Relaxed surfaces of Ba2PdO3 (Immm)

Miller indices refer to the conventional cell with roughly a = 3.8 Å, b = 4.1 Å, c = 13.3 Å. A slab's termination, or an adsorbate's site, needn't be the most stable one. Unless it was free, the lattice is the bulk crystal's, which may come from another functional.

A (121) slab (12 Ba, 18 O and 6 Pd atoms), relaxed in r2SCAN+rVV10:
36
Lattice="7.1999 0 0 3.1916 8.0629 0 0 0 25.9994" pbc="T T F"
Ba 3.779 4.885 8.075
O 6.066 3.803 8.417
Pd 7.949 3.187 8.616
O 9.94 7.313 8.641
O 2.743 2.645 8.721
Ba 5.24 1.356 9.078
Ba 1.737 0.165 9.723
O 7.35 7.293 10.168
Pd 9.249 6.499 10.325
O 7.849 2.492 10.457
O 3.947 5.676 10.528
Ba 6.412 4.801 10.936
Ba 2.778 3.362 11.527
O 5.157 2.334 11.721
Pd 7.014 1.588 12.05
O 8.711 5.607 12.167
O 1.721 0.834 12.358
Ba 7.378 7.939 12.767
Ba 3.736 6.568 13.232
O 6.202 5.61 13.641
O 6.412 0.837 13.832
Pd 8.109 4.857 13.949
O 2.766 4.11 14.279
Ba 5.145 3.083 14.473
Ba 1.511 1.643 15.064
O 3.976 0.768 15.472
O 7.274 3.952 15.542
Pd 9.066 8.009 15.675
O 3.765 7.214 15.831
Ba 6.186 6.279 16.276
Ba 2.683 5.089 16.921
O 5.18 3.8 17.279
Pd 7.173 3.257 17.384
O 8.375 7.194 17.359
O 1.857 2.641 17.582
Ba 4.144 1.559 17.924

A (110) slab (20 Ba, 30 O and 10 Pd atoms), relaxed in r2SCAN+rVV10:
60
Lattice="5.5983 0 0 0 13.2671 0 0 0 29.7641" pbc="T T F"
O 1.186 6.634 8.262
Ba 2.82 2.097 9.277
Ba 5.582 4.715 9.278
Ba 5.582 8.552 9.278
Ba 2.82 11.17 9.277
Pd 5.587 0 9.413
O 5.537 2.041 9.367
Pd 2.706 6.634 9.443
O 5.537 11.226 9.367
O 2.73 4.579 9.493
O 2.73 8.689 9.493
O 1.789 0 10.415
O 4.385 6.634 10.692
Pd 3.022 0 11.994
O 3.006 2.065 11.976
O 3.006 11.202 11.976
Ba 0.21 1.948 12.062
O 0.187 4.576 12.117
Ba 2.999 4.734 12.136
Pd 0.19 6.634 12.126
Ba 2.999 8.533 12.136
O 0.187 8.691 12.117
Ba 0.21 11.319 12.062
O 4.462 0 13.468
O 1.649 6.634 13.575
Pd 0.39 0 14.817
Ba 3.182 1.929 14.849
O 0.386 2.056 14.822
O 0.386 11.211 14.822
Ba 3.182 11.338 14.849
O 3.165 4.577 14.942
Ba 0.369 4.705 14.915
Pd 3.16 6.634 14.947
Ba 0.369 8.563 14.915
O 3.165 8.69 14.942
O 1.901 0 16.19
O 4.687 6.634 16.296
Pd 3.361 0 17.638
Ba 0.551 1.899 17.628
O 3.364 2.058 17.648
O 3.364 11.209 17.648
Ba 0.551 11.368 17.628
Ba 3.34 4.685 17.702
Ba 3.34 8.582 17.702
O 0.544 4.568 17.788
Pd 0.529 6.634 17.77
O 0.544 8.699 17.788
O 4.764 0 19.072
O 1.761 6.634 19.349
Pd 0.845 0 20.321
O 0.821 2.055 20.271
O 0.821 11.212 20.271
O 3.612 4.593 20.397
Pd 3.562 6.634 20.351
O 3.612 8.674 20.397
Ba 3.567 1.919 20.486
Ba 0.731 4.537 20.487
Ba 0.731 8.73 20.487
Ba 3.567 11.348 20.486
O 2.365 0 21.502

A (101) slab (8 Ba, 12 O and 4 Pd atoms), relaxed in r2SCAN+rVV10:
24
Lattice="4.0892 0 0 -2.0446 6.9035 0 0 0 29.4261" pbc="T T F"
Ba 2.045 1.308 8.054
O 2.045 3.695 8.805
Pd 2.045 5.713 9.085
O 0 5.92 9.303
O 0 0.903 9.496
Ba 0 3.501 10.46
Ba 2.045 0.247 11.601
O 2.045 2.774 12.359
O 0 4.818 12.901
Pd 2.045 4.757 12.872
O 2.045 6.757 13.384
Ba 0 2.403 14.173
Ba 0 6.11 15.254
O 2.045 1.756 16.042
O 0 3.695 16.525
Pd 2.045 3.756 16.554
O 2.045 5.739 17.067
Ba 0 1.362 17.825
Ba 0 5.012 18.966
O 2.045 0.707 19.931
O 0 2.593 20.123
Pd 2.045 2.8 20.342
O 2.045 4.818 20.621
Ba 0 0.302 21.372

A (111) slab (32 Ba, 48 O and 16 Pd atoms), relaxed in r2SCAN+rVV10:
96
Lattice="11.1965 0 0 2.6113 13.5578 0 0 0 26.7317" pbc="T T F"
O 3.186 11.351 7.557
Pd 13.38 12.857 8.097
O 1.357 6.92 8.181
Ba 10.58 11.574 8.319
Ba 5.663 11.802 8.305
O 8.212 11.16 8.589
Ba 2.538 9.059 8.659
Ba 8.131 8.824 8.929
O 5.447 9.092 8.97
O 10.949 9.168 8.98
Pd 11.028 7.119 9.334
O 4.115 0.333 9.441
O 9.796 0.439 9.35
Pd 5.365 7.121 9.436
Ba 2.526 5.145 9.54
O 5.51 5.137 9.742
Ba 8.28 5.058 9.79
O 11.035 5.108 9.818
Ba 5.337 2.463 10.165
Ba 11.077 2.509 10.22
O 8.275 2.639 10.349
O 2.646 2.629 10.373
O 3.625 7.374 10.391
Pd 8.257 0.609 10.572
Pd 2.609 0.609 10.668
O 9.467 7.277 10.723
O 10.822 12.125 10.888
O 5.165 12.109 10.977
Ba 7.991 12.239 11.025
Ba 2.422 12.263 11.175
Ba 10.812 9.523 11.61
Ba 5.167 9.565 11.571
O 7.996 9.58 11.552
O 2.413 9.684 11.561
O 6.706 0.842 11.897
O 1.037 0.865 12.048
Pd 7.972 7.594 12.012
Pd 2.45 7.671 11.986
O 2.444 5.645 12.365
O 7.985 5.563 12.403
Ba 5.178 5.728 12.36
Ba 10.867 5.77 12.434
O 5.241 3.146 12.879
O 10.795 3.158 12.917
Ba 2.406 3.024 12.975
Ba 8.024 3.004 13.003
Pd 5.26 1.136 13.325
O 6.412 7.916 13.301
Pd 10.783 1.165 13.407
O 12.243 7.943 13.431
Ba 10.631 12.855 13.729
O 7.859 12.701 13.815
Ba 5.053 12.835 13.756
O 13.414 12.713 13.853
Ba 7.787 10.089 14.298
O 10.669 10.296 14.329
Ba 2.28 10.131 14.372
O 5.015 10.214 14.366
O 3.809 1.436 14.684
Pd 5.008 8.188 14.745
Pd 10.682 8.265 14.72
O 9.337 1.46 14.834
Ba 7.843 6.336 15.122
O 5.045 6.176 15.171
Ba 2.291 6.294 15.16
O 10.659 6.279 15.18
Ba 5.036 3.596 15.556
Ba 10.664 3.62 15.707
O 7.833 3.734 15.844
O 2.293 3.75 15.755
O 9.187 8.582 16.009
Pd 2.237 1.692 16.064
Pd 7.787 1.692 16.16
O 3.833 8.485 16.341
O 4.812 13.23 16.358
O 10.38 13.22 16.383
Ba 7.578 13.35 16.511
Ba 13.318 13.396 16.566
O 7.62 10.751 16.914
Ba 10.375 10.801 16.942
O 13.145 10.722 16.99
Ba 4.932 10.714 17.192
O 0.732 1.968 17.291
Pd 2.093 8.738 17.296
O 6.247 1.863 17.381
Pd 7.627 8.74 17.398
O 7.706 6.692 17.752
O 2.011 6.767 17.761
Ba 10.524 7.035 17.803
O 10.443 4.699 18.142
Ba 4.92 6.8 18.072
Ba 1.795 4.057 18.427
Ba 8.075 4.285 18.413
Pd 5.275 3.002 18.635
O 6.101 8.939 18.551
O 4.273 4.508 19.174

A (111) slab (32 Ba, 48 O and 16 Pd atoms), relaxed in r2SCAN+rVV10:
96
Lattice="11.1965 0 0 2.6113 13.5578 0 0 0 26.7317" pbc="T T F"
O 3.244 11.338 7.494
Pd 13.427 12.796 8.144
O 1.363 6.915 8.18
Ba 10.596 11.587 8.328
Ba 5.671 11.792 8.307
Ba 2.566 9.056 8.649
O 8.226 11.172 8.596
Ba 8.139 8.831 8.922
O 5.464 9.095 8.976
O 10.965 9.164 8.983
O 9.761 0.422 9.308
Pd 11.037 7.118 9.332
O 4.112 0.333 9.449
Pd 5.381 7.119 9.433
Ba 2.533 5.147 9.545
O 5.509 5.13 9.741
Ba 8.273 5.062 9.781
O 11.037 5.105 9.814
Ba 5.34 2.465 10.167
Ba 11.064 2.496 10.199
O 8.275 2.641 10.343
O 2.639 2.624 10.371
O 3.638 7.375 10.4
Pd 8.256 0.612 10.576
Pd 2.606 0.605 10.668
O 9.465 7.282 10.704
O 10.823 12.129 10.899
O 5.166 12.11 10.984
Ba 7.994 12.236 11.031
Ba 2.412 12.254 11.195
Ba 10.814 9.523 11.609
Ba 5.172 9.561 11.576
O 8.001 9.584 11.556
O 2.418 9.682 11.566
O 6.713 0.847 11.907
O 1.035 0.866 12.043
Pd 7.978 7.597 12.008
Pd 2.448 7.67 11.986
O 2.44 5.642 12.364
O 7.988 5.566 12.396
Ba 5.178 5.734 12.355
Ba 10.864 5.769 12.427
O 5.236 3.143 12.867
O 10.794 3.157 12.909
Ba 2.402 3.027 12.97
Ba 8.025 3.008 12.997
Pd 5.259 1.135 13.327
O 6.425 7.913 13.306
Pd 10.785 1.166 13.405
O 12.23 7.946 13.426
Ba 10.629 12.851 13.735
O 7.861 12.702 13.823
Ba 5.056 12.832 13.762
O 13.418 12.716 13.865
Ba 7.791 10.09 14.305
O 10.667 10.293 14.336
Ba 2.28 10.125 14.377
O 5.018 10.217 14.368
O 3.811 1.435 14.689
Pd 5.01 8.189 14.746
Pd 10.677 8.263 14.723
O 9.33 1.454 14.825
Ba 7.841 6.336 15.123
O 5.04 6.177 15.166
Ba 2.287 6.298 15.156
O 10.653 6.276 15.176
Ba 5.046 3.605 15.536
Ba 10.66 3.623 15.7
O 2.292 3.749 15.747
O 7.832 3.73 15.832
O 9.19 8.577 16.028
Pd 2.241 1.696 16.064
Pd 7.787 1.689 16.156
O 3.821 8.484 16.332
O 4.819 13.235 16.361
O 10.379 13.218 16.389
Ba 7.591 13.363 16.533
Ba 13.315 13.394 16.565
O 7.617 10.754 16.917
O 13.145 10.729 16.99
Ba 10.381 10.797 16.951
Ba 4.926 10.712 17.187
O 0.735 1.968 17.283
Pd 2.077 8.74 17.299
O 6.282 1.879 17.424
Pd 7.617 8.741 17.399
O 7.689 6.695 17.748
O 1.994 6.764 17.756
Ba 10.516 7.028 17.809
O 10.429 4.687 18.135
Ba 4.892 6.803 18.083
Ba 1.787 4.068 18.425
Ba 8.058 4.272 18.404
Pd 5.228 3.063 18.588
O 6.095 8.944 18.551
O 4.214 4.521 19.238

A (110) slab (10 Ba, 15 O and 5 Pd atoms), relaxed in r2SCAN+rVV10 with the first 12 atoms held:
30
Lattice="5.5983 0 0 -2.7991 6.6335 0 0 0 28.3677" pbc="T T F"
Pd 2.987 0 12.089
Ba 0.188 1.931 12.089
O 2.987 2.054 12.089
O 0.188 4.58 12.089
Ba 2.987 4.702 12.089
O 4.48 0 13.486
Pd 0.376 0 14.882
Ba 3.175 1.931 14.882
O 0.376 2.054 14.882
O 3.175 4.58 14.882
Ba 0.376 4.702 14.882
O 1.869 0 16.278
O 3.996 0 8.283
Ba 2.786 1.967 9.248
Ba -0.013 4.667 9.248
Pd 5.53 0 9.406
O -0.04 2.026 9.459
O 2.759 4.607 9.459
O 1.585 0 10.66
Pd 3.362 0 17.72
Ba 0.574 1.909 17.665
Ba 3.373 4.725 17.665
O 3.379 2.07 17.75
O 0.579 4.563 17.75
O 4.74 0 19.178
Pd 0.925 0 20.37
Ba 3.618 2.013 20.428
O 0.932 2.078 20.382
O -1.867 4.556 20.382
Ba 0.819 4.621 20.428

A (112) slab (20 Ba, 30 O and 10 Pd atoms), relaxed in r2SCAN+rVV10:
60
Lattice="7.1999 0 0 0.2921 11.1927 0 0 0 28.67" pbc="T T F"
Pd 0.641 10.704 8.102
O 1.946 0.331 8.738
Ba 1.755 3.009 8.662
Ba 2.046 7.924 8.667
O 6.582 9.511 8.935
O 2.246 5.553 8.975
O 6.743 4.04 9.328
Ba 4.597 5.396 9.75
Ba 4.593 11.118 9.666
O 4.213 2.696 9.813
O 4.285 8.26 9.795
Pd 6.243 8.224 10.382
Pd 6.143 2.613 10.496
O 0.995 8.208 11.067
O 0.877 2.555 11.248
Ba 0.841 5.374 11.22
Ba 1 10.996 11.243
O 5.613 1.035 11.728
O 5.791 6.831 11.837
O 3.42 10.91 12.24
Ba 3.314 2.517 12.292
O 3.307 5.34 12.278
Ba 3.439 8.102 12.299
Pd 5.311 10.851 13.04
Pd 5.183 5.295 13.061
Ba 6.865 2.437 13.774
Ba 7.017 8.036 13.796
O 7.221 10.808 13.813
O 7.082 5.232 13.859
O 4.589 3.798 14.335
O 4.735 9.395 14.335
O 2.096 2.365 14.811
Ba 2.313 5.16 14.896
O 2.249 7.982 14.857
Ba 2.453 10.754 14.874
Pd 3.995 2.302 15.609
Pd 4.159 7.938 15.63
O 5.871 2.257 16.392
Ba 5.864 5.08 16.378
O 6.05 7.88 16.43
Ba 6.031 10.687 16.371
O 3.387 0.766 16.833
O 3.565 6.562 16.942
O 1.1 5.042 17.422
Ba 1.27 7.794 17.427
Ba 1.136 2.223 17.45
O 1.275 10.582 17.603
Pd 3.035 4.984 18.174
Pd 3.227 10.566 18.288
Ba 4.581 2.201 18.92
O 4.965 4.901 18.857
O 5.185 10.529 18.875
Ba 4.877 7.672 19.004
O 2.434 3.557 19.342
O 6.932 2.044 19.695
O 2.888 9.279 19.735
O 7.232 7.266 19.932
Ba 0.223 4.588 20.008
Ba 7.424 10.866 20.003
Pd 1.629 8.085 20.568

A (211) slab (24 Ba, 36 O and 12 Pd atoms), relaxed in r2SCAN+rVV10:
72
Lattice="9.0281 0 0 -3.7044 13.3796 0 0 0 26.1035" pbc="T T F"
Ba 2.853 11.255 8.246
Ba 0.198 4.796 8.278
O 4.59 6.652 8.311
O 0.176 2.163 8.611
Pd 8.868 0.195 8.77
O 2.85 8.863 8.784
Pd 2.729 6.812 8.906
O 5.278 11.498 8.929
O 2.581 4.709 9.152
Ba 2.688 2.188 9.38
Ba 5.373 8.712 9.392
O 0.795 6.746 9.76
Ba 5.25 4.904 9.911
Ba -1.195 11.472 9.866
O 3.491 13.311 9.852
Pd 5.273 0.253 10.334
O 5.272 2.274 10.309
O -1.081 9.022 10.448
O 1.504 11.555 10.445
Pd -1.06 6.971 10.496
O -1.064 4.899 10.572
Ba 7.917 2.272 11.003
Ba 1.547 8.932 11.028
O 3.365 0.271 11.058
O 6.134 6.988 11.449
Ba 1.61 5.16 11.672
Ba 4.315 11.759 11.663
O 1.649 2.471 11.83
O 4.336 9.165 11.991
Pd 1.609 0.436 12.078
Pd 4.276 7.139 12.252
O -2.079 11.752 12.305
O 4.26 5.085 12.49
Ba 4.268 2.47 12.806
Ba -2.086 9.133 12.921
O 8.841 0.516 13.052
O 2.383 7.295 13.051
Ba 0.577 12.057 13.182
Ba 6.956 5.34 13.298
O 6.964 2.725 13.614
O 0.571 9.438 13.799
Pd 6.948 0.672 13.852
Pd 0.587 7.375 14.026
O 3.184 12.026 14.113
O 0.547 5.34 14.273
Ba 0.586 2.65 14.432
Ba 3.205 9.431 14.441
O 5.09 0.822 14.655
O -1.169 7.539 15.045
Ba 3.307 5.539 15.1
Ba -3.056 12.258 15.076
O 3.26 2.912 15.532
Pd 3.256 0.839 15.608
O 6.015 9.635 15.659
O -0.428 12.168 15.656
O 5.952 5.536 15.794
Pd 5.951 7.558 15.769
Ba 5.974 2.907 16.192
Ba -0.314 9.718 16.237
O 1.401 1.065 16.344
O 4.029 7.88 16.252
Ba -0.492 5.623 16.723
Ba 2.147 12.478 16.711
O -0.385 3.102 16.952
Pd 8.495 0.998 17.198
O 2.241 9.692 17.174
Pd 2.356 7.616 17.334
O 4.669 12.327 17.319
O 2.02 5.648 17.493
O 6.634 1.158 17.792
Ba 1.998 3.015 17.826
Ba 4.667 9.935 17.857
